Relaxed point defects in La2SnO5 (Pnma)

Each is one defect in a periodic cell, named by the atoms that it adds and removes. Nearby atoms may have rearranged, and its site needn't be the most stable one. Unless it was free, the lattice is the bulk crystal's, which may come from another functional.

Nb in place of one Sn atom (La32NbO80Sn15, charge -1), relaxed in r2SCAN:
128
Lattice="7.7286 -7.7924 0 7.7286 7.7924 0 0 0 16.4364" pbc="T T T"
O 6.524 0.917 0.03
O 14.252 1.041 0.033
O 6.573 4.876 0.169
O 4.482 -0.963 0.536
O 12.282 -0.976 0.522
O 4.573 2.902 0.53
O 12.126 2.922 0.627
Sn 4.785 -2.912 1.092
Sn 12.497 0.974 1.13
Sn 12.491 -2.93 1.157
Sn 4.784 0.957 1.157
La 8.665 -6.809 1.328
La 8.622 0.957 1.342
La 8.766 4.864 1.262
La 8.489 -2.927 1.427
O 10.807 -2.929 2.306
O 10.882 0.955 2.41
O 3.244 -2.865 2.494
O 3.184 0.922 2.458
O 6.157 -2.926 2.608
O 13.741 0.902 2.767
O 6.063 1.018 2.769
O 8.546 2.96 2.773
O 8.539 6.792 2.786
O 8.592 -4.923 2.881
O 8.553 -0.964 2.885
O 5.813 4.851 2.946
La 10.655 -0.989 3.913
La 10.573 2.876 3.939
La 2.967 2.958 3.908
La 2.782 -0.973 4.019
La 6.636 -4.87 4.144
La 6.633 -0.994 4.2
La 14.42 -0.988 4.191
La 6.724 2.895 4.232
O 10.325 -2.957 5.301
O 9.85 0.94 5.264
O 6.597 -2.963 5.403
O 12.47 -0.858 5.401
O 4.586 -0.831 5.39
O 4.745 2.779 5.414
O 12.348 2.774 5.36
O 2.085 1.054 5.453
O 9.933 4.796 5.453
O 7.14 -6.751 5.753
O 7.075 0.9 5.805
O 7.063 4.856 5.756
La 4.624 -2.946 6.684
La 12.448 -2.911 6.775
Sn 8.776 -2.827 6.927
La 12.689 0.986 6.943
Nb 0.99 0.994 7.023
La 4.938 0.966 7.016
Sn 8.783 0.998 6.957
Sn 8.605 4.84 7.094
O 8.416 6.899 7.462
O 8.215 2.812 7.695
O 8.483 -4.978 7.767
O 10.539 1.095 8.049
O 8.349 -0.576 8.136
O 2.714 0.916 8.122
O 5.201 -4.695 8.247
O 10.494 -2.874 8.154
O 5.176 -1.191 8.238
O 10.311 4.841 8.198
O 12.778 -1.021 8.344
O 5.058 3.059 8.289
O 6.96 -6.832 8.746
O 7.226 4.925 8.811
Sn 6.79 2.98 9.448
Sn 6.82 -4.861 9.483
La 10.614 -4.829 9.531
Sn 6.776 -0.974 9.54
La 10.556 -0.933 9.543
O 6.281 1.012 9.49
Sn 6.782 6.83 9.461
O 7.379 -2.921 9.628
La 3.076 -1.017 9.643
La 10.787 2.939 9.645
O 8.465 6.902 10.642
O 8.442 2.848 10.681
O 8.405 -5.145 10.759
O 8.324 -0.732 10.913
O 5.417 -4.861 11.018
O 10.63 -2.892 11.014
O 5.323 -1.157 11.048
O 10.872 0.942 11.009
O 3.18 1.026 11.007
O 2.924 -2.933 11.056
O 13.351 -1.062 11.128
O 5.595 3.285 11.092
La 8.524 -2.922 11.993
La 5.201 1.039 12.093
La 8.563 4.862 12.144
La 1.265 0.926 12.335
La 8.971 1.013 12.374
La 12.785 0.966 12.359
La 12.41 -2.891 12.538
La 4.652 -2.91 12.59
O 6.797 -2.918 13.513
O 7.033 -6.884 13.593
O 1.763 -1.139 13.583
O 7.004 1.059 13.599
O 9.552 3.096 13.566
O 9.3 -4.802 13.67
O 9.338 -1.047 13.685
O 6.779 4.874 13.68
O 4.492 2.776 13.89
O 4.59 -0.865 13.975
O 12.245 -0.828 13.966
O 12.343 2.82 14.039
La 6.938 -4.857 14.96
La 6.875 -0.972 14.962
La 14.479 -0.975 15.101
La 6.683 2.921 15.105
Sn 2.98 -0.949 15.233
Sn 2.93 2.922 15.217
Sn 10.654 -0.993 15.261
Sn 10.697 2.91 15.263
O 11.156 -2.937 15.681
O 3.211 -2.915 15.871
O 3.111 0.994 15.909
O 10.852 0.956 15.898
O 1.194 -0.957 16.32
O 8.896 2.901 16.305
O 8.964 -4.804 16.41
O 6.483 -2.933 16.352
O 8.942 -1.045 16.419

Nb in place of one Sn atom (La32NbO80Sn15, atomic moments summing to 0.8 μB), loosely relaxed in r2SCAN:
128
Lattice="7.7286 -7.7924 0 7.7286 7.7924 0 0 0 16.4364" pbc="T T T"
O 6.525 0.937 0.049
O 14.255 1.035 0.044
O 6.553 4.873 0.139
O 12.3 -0.96 0.543
O 4.482 -0.966 0.578
O 4.552 2.92 0.555
O 12.158 2.926 0.615
Sn 4.786 -2.917 1.142
Sn 12.483 -2.913 1.169
Sn 4.777 0.971 1.164
Sn 12.512 0.987 1.16
La 8.644 -6.805 1.342
La 8.644 0.972 1.333
La 8.732 4.874 1.289
La 8.541 -2.912 1.413
O 10.84 -2.907 2.399
O 10.901 0.965 2.445
O 3.221 -2.886 2.501
O 3.172 0.971 2.466
O 6.12 -2.928 2.725
O 6.044 1.01 2.789
O 13.779 0.969 2.79
O 8.565 2.952 2.789
O 8.551 6.804 2.803
O 8.586 -4.891 2.865
O 8.554 -0.94 2.852
O 5.903 4.865 2.892
La 10.652 -4.825 3.936
La 2.814 -0.964 3.991
La 10.598 -0.947 3.981
La 10.566 2.89 3.988
La 6.703 -4.866 4.191
La 14.414 -0.978 4.177
La 6.676 -0.948 4.178
La 6.72 2.92 4.197
O 10.02 -2.908 5.345
O 4.648 -0.898 5.373
O 12.445 -0.918 5.41
O 2.067 1.049 5.435
O 9.887 0.966 5.383
O 4.716 2.866 5.414
O 12.413 2.877 5.362
O 9.978 4.855 5.443
O 6.972 -2.9 5.647
O 7.054 0.95 5.739
O 7.076 4.883 5.723
O 7.074 -6.787 5.77
La 4.635 -2.92 6.738
La 12.508 -2.917 6.848
La 4.916 0.975 6.942
La 12.572 0.986 6.905
Nb 8.676 -6.822 7.023
Sn 8.705 -2.91 6.954
Sn 8.664 0.968 7.042
Sn 8.637 4.858 7.053
O 8.406 6.873 7.533
O 8.334 2.903 7.637
O 8.423 -4.953 7.718
O 8.377 -0.959 7.758
O 10.487 -2.92 8.134
O 2.69 0.925 8.105
O 10.437 1.017 8.141
O 10.35 4.876 8.184
O 5.15 -4.735 8.255
O 5.14 -1.129 8.257
O 12.778 -0.986 8.303
O 5.06 2.968 8.307
O 6.981 -6.838 8.749
O 6.913 0.983 8.776
O 7.119 4.906 8.757
Sn 6.824 2.944 9.401
Sn 6.778 6.821 9.44
Sn 6.789 -4.894 9.481
Sn 6.809 -0.972 9.459
La 2.897 2.918 9.531
La 3.027 -0.993 9.619
La 10.64 -0.961 9.561
La 10.741 2.931 9.627
O 7.269 -2.938 9.651
O 8.407 -5.113 10.738
O 8.411 -0.748 10.744
O 8.446 2.903 10.66
O 8.429 6.85 10.656
O 5.425 -4.912 11.036
O 10.669 -2.94 11.024
O 5.438 -0.95 11.027
O 3.098 0.995 11.013
O 10.818 0.96 11.035
O 2.989 -2.91 11.053
O 13.263 -1.038 11.062
O 5.589 3.018 11.055
La 8.558 -2.917 11.99
La 8.658 4.867 12.208
La 1.136 0.932 12.311
La 8.854 1.015 12.303
La 4.979 1 12.369
La 12.669 0.963 12.42
La 4.783 -2.912 12.494
La 12.505 -2.924 12.466
O 6.854 -2.913 13.536
O 6.944 -6.873 13.608
O 1.761 -1.076 13.6
O 6.944 1.032 13.621
O 9.508 3.026 13.59
O 6.821 4.872 13.649
O 9.316 -4.84 13.673
O 9.33 -0.999 13.659
O 4.588 -0.926 13.998
O 12.241 -0.935 13.964
O 4.501 2.874 13.954
O 12.332 2.9 14.02
La 6.914 -4.857 14.99
La 6.883 -0.976 15.004
La 14.467 -0.978 15.119
La 6.729 2.931 15.122
Sn 10.642 -0.986 15.246
Sn 2.969 -0.963 15.263
Sn 2.915 2.939 15.253
Sn 10.699 2.925 15.267
O 11.026 -2.918 15.818
O 3.185 -2.914 15.906
O 3.151 0.992 15.892
O 10.883 0.962 15.874
O 1.183 -0.95 16.338
O 8.907 2.913 16.327
O 8.939 -4.822 16.419
O 6.497 -2.929 16.424
O 8.932 -1.013 16.407

Nb in place of one Sn atom (La32NbO80Sn15, charge +1), loosely relaxed in HSE06:
128
Lattice="7.7286 -7.7924 0 7.7286 7.7924 0 0 0 16.4364" pbc="T T T"
O 6.527 -2.922 0.061
O 6.522 0.973 0.058
O 14.255 0.973 0.057
O 6.527 4.87 0.061
O 4.515 -0.974 0.581
O 12.248 -0.974 0.57
O 4.516 2.921 0.58
O 12.249 2.92 0.57
Sn 4.778 -2.926 1.166
Sn 12.507 -2.92 1.166
Sn 4.777 0.974 1.178
Sn 12.509 0.973 1.173
La 8.654 -2.918 1.348
La 8.653 4.864 1.349
La 8.657 -6.819 1.359
La 8.656 0.973 1.355
O 3.185 -2.926 2.476
O 10.914 -2.92 2.476
O 3.186 0.974 2.493
O 10.915 0.974 2.474
O 6.037 -2.922 2.81
O 8.561 -0.976 2.844
O 6.051 0.972 2.806
O 13.784 0.973 2.803
O 8.56 2.922 2.845
O 6.036 4.87 2.811
O 8.572 -4.87 2.858
O 8.573 6.817 2.858
La 10.589 -4.818 3.983
La 2.862 -1.027 3.982
La 10.557 -0.957 4.034
La 10.555 2.903 4.036
La 6.682 -4.858 4.181
La 6.693 -0.97 4.193
La 14.411 -0.988 4.18
La 6.689 2.917 4.192
O 9.93 -2.915 5.435
O 4.687 -0.951 5.396
O 12.43 -0.958 5.398
O 9.911 0.973 5.432
O 4.685 2.895 5.397
O 12.429 2.904 5.398
O 9.929 4.864 5.436
O 2.105 0.971 5.49
O 7.105 -6.819 5.775
O 7.048 -2.929 5.764
O 7.055 0.974 5.761
O 7.047 4.874 5.764
La 4.763 -2.929 6.847
La 12.492 -2.917 6.848
La 4.867 0.971 6.902
La 12.523 0.974 6.88
Nb 8.685 -6.819 7.008
Sn 8.637 -2.922 7.052
Sn 8.648 0.973 7.058
Sn 8.636 4.869 7.053
O 8.428 -4.943 7.549
O 8.418 6.889 7.553
O 8.386 -0.971 7.665
O 8.388 2.917 7.666
O 2.654 0.971 8.141
O 10.365 -2.943 8.168
O 10.4 0.972 8.158
O 10.365 4.892 8.168
O 5.056 -4.864 8.291
O 5.081 -1.011 8.271
O 12.787 -0.982 8.288
O 5.079 2.955 8.271
O 7.076 -6.817 8.773
O 7.114 -2.964 8.767
O 7.031 0.973 8.773
O 7.113 4.908 8.768
Sn 6.782 -4.885 9.423
Sn 6.823 -0.993 9.38
Sn 6.822 2.938 9.381
Sn 6.786 6.832 9.42
La 2.972 -0.985 9.603
La 10.653 -0.974 9.58
La 2.968 2.931 9.599
La 10.649 2.921 9.579
O 8.41 -4.884 10.659
O 8.401 -0.977 10.679
O 8.4 2.923 10.68
O 8.411 6.831 10.659
O 5.53 -4.872 11.034
O 3.028 -2.923 11.045
O 10.757 -2.925 11.044
O 5.525 -0.992 10.989
O 13.26 -0.973 11.031
O 3.038 0.975 11.039
O 10.755 0.974 11.039
O 5.527 2.937 10.99
La 8.76 -2.926 12.241
La 1.039 0.973 12.244
La 8.77 0.973 12.247
La 8.758 4.873 12.241
La 4.884 -2.921 12.424
La 4.91 0.974 12.394
La 12.608 0.972 12.427
La 4.887 4.867 12.421
O 6.891 -6.82 13.588
O 9.403 -4.87 13.635
O 6.891 -2.919 13.592
O 1.675 -0.976 13.634
O 9.413 -0.979 13.628
O 6.896 0.974 13.593
O 9.413 2.925 13.629
O 6.89 4.865 13.592
O 4.539 -0.963 13.966
O 12.272 -0.977 13.972
O 4.539 2.911 13.965
O 12.273 2.922 13.973
La 6.806 -4.872 15.075
La 6.797 -0.975 15.077
La 6.796 2.922 15.078
La 6.805 6.818 15.074
Sn 2.946 -0.972 15.265
Sn 10.676 -0.976 15.265
Sn 2.946 2.919 15.265
Sn 10.676 2.922 15.265
O 3.204 -2.921 15.873
O 10.933 -2.924 15.873
O 3.194 0.973 15.885
O 10.929 0.973 15.87
O 8.929 -4.87 16.382
O 1.2 -0.976 16.382
O 8.927 -0.976 16.375
O 8.927 2.922 16.375

Nb in place of one Sn atom (La32NbO80Sn15, charge -1), relaxed in HSE06:
128
Lattice="7.7286 -7.7924 0 7.7286 7.7924 0 0 0 16.4364" pbc="T T T"
O 6.516 0.908 0.025
O 14.249 1.038 0.032
O 6.561 4.876 0.171
O 12.273 -0.977 0.537
O 4.575 2.902 0.54
O 4.452 -0.962 0.56
O 12.136 2.92 0.619
Sn 4.78 -2.914 1.085
Sn 12.495 0.975 1.131
Sn 12.483 -2.931 1.16
Sn 4.782 0.956 1.156
La 8.779 4.859 1.244
La 8.672 -6.807 1.321
La 8.622 0.957 1.336
La 8.479 -2.922 1.421
O 10.806 -2.93 2.321
O 10.884 0.959 2.413
O 3.242 -2.887 2.49
O 3.182 0.934 2.453
O 6.155 -2.924 2.595
O 13.739 0.897 2.761
O 6.059 1.014 2.76
O 8.541 2.962 2.772
O 8.545 6.787 2.786
O 8.58 -4.92 2.883
O 8.554 -0.964 2.885
O 5.809 4.852 2.943
La 10.641 -0.984 3.926
La 2.949 2.966 3.909
La 2.796 -0.989 3.999
La 10.553 2.871 3.957
La 6.618 -4.87 4.132
La 6.638 -0.992 4.199
La 14.411 -0.992 4.173
La 6.707 2.893 4.213
O 10.31 -2.957 5.311
O 9.831 0.938 5.275
O 6.575 -2.965 5.379
O 12.473 -0.861 5.406
O 4.59 -0.83 5.379
O 4.737 2.784 5.406
O 12.345 2.763 5.363
O 2.092 1.042 5.458
O 9.953 4.8 5.465
O 7.146 -6.752 5.762
O 7.068 0.907 5.814
O 7.076 4.851 5.752
La 4.628 -2.943 6.68
La 12.451 -2.912 6.783
Sn 8.778 -2.855 6.927
Nb 1.002 0.98 7.003
La 4.943 0.964 7.012
Sn 8.775 1.006 6.966
La 12.704 0.985 6.96
Sn 8.611 4.843 7.092
O 8.442 6.903 7.424
O 8.21 2.818 7.692
O 8.507 -5.001 7.751
O 10.54 1.103 8.047
O 8.349 -0.555 8.147
O 2.718 0.905 8.12
O 10.493 -2.878 8.151
O 5.18 -1.181 8.246
O 10.303 4.84 8.209
O 5.211 -4.696 8.252
O 5.066 3.053 8.292
O 12.779 -1.023 8.357
O 6.96 -6.843 8.76
O 7.221 4.939 8.799
Sn 6.797 2.989 9.447
Sn 6.816 -4.873 9.494
La 10.597 -4.839 9.514
Sn 6.777 -0.968 9.548
La 10.536 -0.927 9.53
O 6.309 1.02 9.527
Sn 6.775 6.828 9.481
O 7.352 -2.927 9.645
La 3.08 -1.019 9.653
La 10.799 2.94 9.654
O 8.469 6.889 10.636
O 8.411 -5.133 10.748
O 8.458 2.874 10.664
O 8.335 -0.754 10.909
O 5.417 -4.898 11.014
O 10.642 -2.896 11.009
O 10.854 0.935 11.01
O 3.163 1.036 11.014
O 2.951 -2.933 11.067
O 5.323 -1.132 11.051
O 13.357 -1.034 11.14
O 5.627 3.289 11.098
La 8.536 -2.925 11.979
La 5.19 1.06 12.075
La 8.599 4.855 12.166
La 1.234 0.924 12.326
La 8.944 1.016 12.356
La 12.745 0.966 12.386
La 12.445 -2.882 12.51
La 4.686 -2.9 12.586
O 6.82 -2.919 13.504
O 7.007 -6.89 13.586
O 1.782 -1.112 13.577
O 6.983 1.073 13.586
O 9.574 3.07 13.559
O 9.289 -4.831 13.68
O 9.335 -1.005 13.701
O 6.801 4.873 13.683
O 4.487 2.822 13.894
O 4.604 -0.902 14.001
O 12.247 -0.858 13.98
O 12.352 2.839 14.044
La 6.892 -0.968 14.948
La 6.945 -4.859 14.955
La 14.47 -0.978 15.11
La 6.656 2.918 15.113
Sn 2.984 -0.949 15.235
Sn 2.921 2.925 15.212
Sn 10.653 -0.991 15.266
Sn 10.704 2.908 15.261
O 11.115 -2.938 15.714
O 3.206 -2.918 15.873
O 3.121 0.999 15.887
O 10.871 0.956 15.888
O 6.474 -2.924 16.343
O 1.199 -0.956 16.314
O 8.901 2.898 16.296
O 8.961 -4.805 16.412
O 8.945 -1.04 16.424

Nb in place of one Sn atom (La32NbO80Sn15, atomic moments summing to 0.9 μB), relaxed in HSE06:
128
Lattice="7.7286 -7.7924 0 7.7286 7.7924 0 0 0 16.4364" pbc="T T T"
O 14.251 0.97 0.045
O 6.522 -2.924 0.053
O 6.519 0.973 0.058
O 6.521 4.869 0.055
O 4.51 -0.976 0.58
O 12.243 -0.973 0.57
O 4.509 2.922 0.582
O 12.254 2.918 0.563
Sn 4.779 -2.927 1.174
Sn 12.504 -2.919 1.174
Sn 4.773 0.973 1.178
Sn 12.512 0.972 1.177
La 8.635 -6.82 1.374
La 8.633 -2.921 1.368
La 8.655 0.973 1.357
La 8.638 4.865 1.365
O 3.18 -2.931 2.472
O 10.904 -2.918 2.474
O 3.178 0.973 2.484
O 10.917 0.975 2.475
O 6.047 -2.911 2.8
O 8.552 -0.97 2.844
O 6.044 0.972 2.805
O 13.803 0.97 2.782
O 8.549 2.917 2.841
O 6.037 4.86 2.806
O 8.566 -4.869 2.852
O 8.569 6.812 2.851
La 10.58 -4.83 3.983
La 2.856 -1.019 3.981
La 10.552 -0.963 4.031
La 10.545 2.911 4.039
La 6.699 -4.887 4.224
La 6.687 -0.974 4.202
La 14.434 -0.961 4.228
La 6.681 2.922 4.197
O 9.918 -2.933 5.43
O 12.415 -0.986 5.383
O 4.681 -0.943 5.395
O 2.058 0.971 5.426
O 9.922 0.975 5.42
O 4.678 2.885 5.395
O 12.413 2.932 5.382
O 9.913 4.882 5.427
O 6.966 -6.818 5.708
O 7.04 -2.924 5.768
O 7.068 0.975 5.751
O 7.037 4.868 5.771
La 12.486 -2.927 6.847
La 4.765 -2.922 6.851
La 4.884 0.973 6.931
La 12.555 0.973 6.866
Nb 0.965 0.973 6.983
Sn 8.663 0.974 7.044
Sn 8.634 -2.923 7.059
Sn 8.633 4.869 7.06
O 8.416 -4.879 7.676
O 8.377 -0.966 7.655
O 8.387 2.912 7.658
O 8.414 6.826 7.674
O 2.739 0.973 8.14
O 10.384 -2.907 8.16
O 10.398 0.971 8.166
O 10.387 4.859 8.158
O 5.072 -4.856 8.27
O 5.075 -1.011 8.294
O 12.802 -0.993 8.267
O 5.074 2.958 8.294
O 7.057 -6.819 8.751
O 7.103 -2.928 8.806
O 7.016 0.974 8.771
O 7.112 4.874 8.808
Sn 6.815 -4.878 9.389
Sn 6.823 -0.982 9.403
Sn 6.821 2.929 9.403
Sn 6.814 6.824 9.388
La 2.907 -0.969 9.544
La 2.905 2.917 9.543
La 10.687 -0.974 9.585
La 10.68 2.922 9.579
O 8.404 -4.895 10.69
O 8.426 -0.958 10.681
O 8.425 2.905 10.681
O 8.404 6.84 10.687
O 5.531 -4.868 11.006
O 3.024 -2.912 11.046
O 10.751 -2.935 11.045
O 5.567 -0.977 11.036
O 13.256 -0.978 11.003
O 3.04 0.974 11.03
O 5.566 2.924 11.034
O 10.771 0.975 11.056
La 8.754 -2.925 12.23
La 8.776 0.976 12.248
La 8.754 4.872 12.227
La 1.061 0.971 12.252
La 4.891 -2.919 12.404
La 4.911 0.974 12.394
La 12.641 0.973 12.404
La 4.888 4.861 12.405
O 6.907 -6.821 13.59
O 9.401 -4.864 13.643
O 6.889 -2.923 13.594
O 1.666 -0.986 13.649
O 9.401 -0.984 13.638
O 6.901 0.972 13.599
O 9.397 2.932 13.64
O 6.889 4.867 13.592
O 4.536 -0.97 13.97
O 12.271 -0.973 13.967
O 4.539 2.915 13.973
O 12.268 2.919 13.966
La 6.805 -4.875 15.065
La 6.801 -0.973 15.066
La 6.803 2.919 15.067
La 6.811 6.817 15.063
Sn 2.945 -0.976 15.269
Sn 10.676 -0.976 15.261
Sn 2.945 2.921 15.269
Sn 10.675 2.922 15.26
O 3.205 -2.924 15.878
O 10.941 -2.923 15.874
O 3.198 0.973 15.88
O 10.919 0.974 15.876
O 8.926 -4.87 16.389
O 1.197 -0.977 16.39
O 8.926 -0.981 16.38
O 8.926 2.924 16.381

W in place of one Sn atom (La32O80Sn15W, charge +2), loosely relaxed in r2SCAN:
128
Lattice="7.7286 -7.7924 0 7.7286 7.7924 0 0 0 16.4364" pbc="T T T"
O 6.535 -2.924 0.074
O 6.526 0.973 0.07
O 14.267 0.974 0.078
O 6.535 4.87 0.075
O 4.52 -0.976 0.582
O 12.253 -0.971 0.571
O 4.522 2.923 0.58
O 12.253 2.918 0.57
Sn 4.78 -2.929 1.164
Sn 12.508 -2.917 1.165
Sn 4.775 0.973 1.181
Sn 12.516 0.973 1.182
La 8.658 -2.916 1.344
La 8.657 0.973 1.345
La 8.658 4.863 1.344
La 8.665 -6.818 1.36
O 3.18 -2.931 2.47
O 10.908 -2.919 2.471
O 3.183 0.975 2.508
O 10.911 0.975 2.473
O 6.024 -2.929 2.826
O 8.559 -0.973 2.83
O 6.049 0.972 2.812
O 13.785 0.973 2.83
O 8.557 2.92 2.829
O 6.023 4.876 2.827
O 8.581 -4.87 2.858
O 8.583 6.818 2.858
La 2.891 -1.05 3.947
La 10.615 -4.796 3.951
La 10.569 -0.957 4
La 10.564 2.903 4.002
La 6.699 -4.84 4.184
La 6.698 -0.97 4.184
La 14.43 -1.006 4.184
La 6.695 2.917 4.181
O 9.944 -2.905 5.421
O 12.434 -0.958 5.393
O 4.679 -0.928 5.411
O 9.94 0.972 5.437
O 4.677 2.874 5.413
O 12.431 2.905 5.393
O 9.944 4.856 5.422
O 2.024 0.966 5.509
O 7.121 -6.82 5.84
O 7.044 -2.917 5.753
O 7.058 0.975 5.752
O 7.044 4.862 5.753
La 4.749 -2.931 6.829
La 12.479 -2.914 6.831
La 12.451 0.974 6.848
La 4.924 0.972 6.917
W 8.673 -6.82 6.984
Sn 8.64 -2.911 7.031
Sn 8.639 4.859 7.033
Sn 8.651 0.974 7.052
O 8.449 -4.993 7.4
O 8.437 6.939 7.411
O 8.387 -0.968 7.676
O 8.39 2.915 7.677
O 2.544 0.971 8.097
O 10.353 -2.967 8.164
O 10.392 0.972 8.167
O 10.353 4.916 8.164
O 5.057 -4.887 8.294
O 5.082 -1.027 8.271
O 12.787 -0.957 8.294
O 5.08 2.972 8.273
O 7.176 -6.816 8.731
O 7.136 -2.997 8.733
O 7.134 4.941 8.734
O 7.005 0.973 8.762
Sn 6.764 -4.896 9.448
Sn 6.829 -1.007 9.381
Sn 14.496 -0.949 9.443
Sn 6.828 2.953 9.382
La 3.002 -0.998 9.636
La 10.648 -0.975 9.592
La 2.998 2.943 9.634
La 10.646 2.921 9.59
O 8.419 -4.883 10.646
O 8.421 6.83 10.644
O 8.4 -0.983 10.686
O 8.4 2.928 10.686
O 3.029 -2.922 11.047
O 10.759 -2.926 11.046
O 5.512 -1.012 10.989
O 3.048 0.974 11.026
O 10.75 0.973 11.035
O 5.514 2.957 10.991
O 5.522 -4.886 11.056
O 13.253 -0.958 11.054
La 8.742 -2.927 12.248
La 1.024 0.973 12.24
La 8.74 4.874 12.248
La 8.756 0.973 12.255
La 4.91 0.974 12.415
La 4.871 -2.924 12.465
La 12.577 0.973 12.479
La 4.874 4.87 12.461
O 6.89 -6.82 13.6
O 9.404 -4.874 13.63
O 6.889 -2.919 13.614
O 1.677 -0.972 13.629
O 9.425 -0.981 13.621
O 6.895 0.972 13.611
O 9.424 2.927 13.621
O 6.888 4.866 13.615
O 4.542 -0.958 13.973
O 12.283 -0.979 13.991
O 4.54 2.905 13.971
O 12.283 2.925 13.992
La 6.811 -4.877 15.083
La 6.791 -0.972 15.087
La 6.787 2.916 15.086
La 6.811 6.824 15.085
Sn 2.945 -0.969 15.269
Sn 10.676 -0.975 15.272
Sn 2.944 2.916 15.269
Sn 10.675 2.921 15.271
O 3.198 -2.92 15.888
O 10.926 -2.925 15.889
O 3.187 0.974 15.908
O 10.92 0.973 15.883
O 8.926 -4.869 16.384
O 1.197 -0.976 16.383
O 8.918 -0.978 16.369
O 8.917 2.924 16.369

W in place of one Sn atom (La32O80Sn15W), loosely relaxed in r2SCAN:
128
Lattice="7.7286 -7.7924 0 7.7286 7.7924 0 0 0 16.4364" pbc="T T T"
O 8.941 -4.98 0.025
O 1.213 -0.866 0.024
O 6.538 -2.959 0.118
O 6.492 0.973 0.117
O 14.235 0.973 0.1
O 6.538 4.905 0.119
O 4.58 -1 0.575
O 12.173 -0.993 0.65
O 4.581 2.947 0.575
O 12.173 2.939 0.649
Sn 4.73 0.973 1.236
Sn 12.506 0.973 1.206
Sn 4.81 -2.931 1.27
La 8.733 -2.926 1.343
Sn 12.539 -2.915 1.27
La 8.735 4.874 1.342
La 8.608 0.973 1.395
La 8.541 -6.819 1.63
O 10.879 0.973 2.447
O 10.934 -2.991 2.538
O 3.206 -2.856 2.539
O 3.161 0.974 2.544
O 8.552 -4.675 2.824
O 8.596 -0.982 2.826
O 6.073 0.973 2.812
O 13.786 0.973 2.844
O 8.597 2.929 2.824
O 8.551 6.621 2.824
O 6.055 -2.979 2.886
O 6.053 4.926 2.887
La 10.651 -0.978 3.954
La 10.651 2.924 3.954
La 6.679 -1.029 4.141
La 6.68 2.975 4.14
La 10.443 -4.875 4.205
La 2.714 -0.97 4.204
La 6.843 -4.915 4.364
La 6.844 6.861 4.364
O 8.55 -6.818 4.489
O 4.718 -1.057 5.395
O 12.49 -0.923 5.399
O 12.489 2.871 5.399
O 4.719 3.003 5.395
O 10.045 -2.647 5.499
O 9.974 0.974 5.534
O 10.045 4.594 5.499
O 7.074 0.974 5.747
O 7.024 -2.846 5.777
O 2.891 0.973 5.774
O 7.023 4.791 5.777
O 8.78 -4.903 6.369
O 1.05 -0.943 6.369
O 6.96 -6.818 6.502
W 1.104 0.973 6.522
La 4.734 -2.969 6.831
La 12.462 -2.876 6.83
La 4.986 0.973 6.841
La 12.233 0.974 6.839
Sn 8.645 -2.904 7.002
Sn 8.645 4.851 7.001
Sn 8.602 0.973 7.101
O 8.329 -0.996 7.753
O 8.331 2.943 7.753
O 10.278 -3.046 8.225
O 1.863 0.974 8.212
O 10.277 4.993 8.224
O 5.062 -1.03 8.281
O 10.265 0.973 8.287
O 5.062 2.977 8.281
O 4.916 -4.937 8.362
O 12.645 -0.909 8.361
O 7.122 -3.176 8.721
O 7.122 5.122 8.72
O 6.993 0.973 8.814
Sn 6.812 -1.062 9.377
Sn 6.812 3.008 9.377
Sn 6.627 -5.081 9.586
Sn 14.355 -0.765 9.586
La 3.001 -0.996 9.681
La 10.61 -0.987 9.669
La 3.002 2.943 9.682
La 10.608 2.934 9.667
O 8.378 -4.91 10.748
O 8.349 -1.025 10.727
O 8.348 2.97 10.727
O 8.378 6.856 10.749
O 5.482 -1.034 10.995
O 3.059 0.973 11.05
O 5.482 2.981 10.995
O 10.722 -2.989 11.081
O 2.994 -2.857 11.079
O 10.721 0.974 11.088
O 5.377 -4.841 11.169
O 13.104 -1.005 11.167
La 8.71 -2.931 12.292
La 1.023 0.973 12.291
La 8.736 0.973 12.295
La 8.712 4.875 12.292
La 4.937 0.974 12.417
La 4.823 -2.925 12.54
La 12.552 -2.921 12.54
La 12.477 0.974 12.636
O 6.861 -6.82 13.601
O 9.559 -0.967 13.557
O 9.56 2.912 13.556
O 9.331 -4.872 13.717
O 6.872 -2.879 13.661
O 1.603 -0.975 13.716
O 6.881 0.973 13.667
O 6.873 4.825 13.66
O 4.489 -0.942 13.979
O 4.489 2.888 13.979
O 12.34 -1.017 14.094
O 12.34 2.963 14.094
La 6.871 -4.881 15.128
La 6.872 6.827 15.129
La 6.693 -0.973 15.193
La 6.692 2.919 15.193
Sn 10.68 -0.983 15.307
Sn 2.921 -0.948 15.325
Sn 2.921 2.895 15.324
Sn 10.68 2.929 15.307
O 11.006 0.973 15.838
O 3.115 -2.905 15.917
O 10.845 -2.942 15.918
O 3.328 0.974 15.896
O 8.89 -0.922 16.322
O 8.89 2.868 16.322
